Relaxed crystal structures

LaAg (Pm-3m), relaxed in PBE:
{"group": "Pm-3m", "cell": {"a": 3.831}, "sites": [["La", "1a", 0, 0, 0], ["Ag", "1b", 0.5, 0.5, 0.5]]}

LaPd (Pm-3m), relaxed in PBE:
{"group": "Pm-3m", "cell": {"a": 3.683}, "sites": [["La", "1a", 0, 0, 0], ["Pd", "1b", 0.5, 0.5, 0.5]]}

YPd (Pm-3m), relaxed in PBE:
{"group": "Pm-3m", "cell": {"a": 3.517}, "sites": [["Y", "1a", 0, 0, 0], ["Pd", "1b", 0.5, 0.5, 0.5]]}

LaCu (Pm-3m), relaxed in PBE:
{"group": "Pm-3m", "cell": {"a": 3.664}, "sites": [["La", "1a", 0, 0, 0], ["Cu", "1b", 0.5, 0.5, 0.5]]}
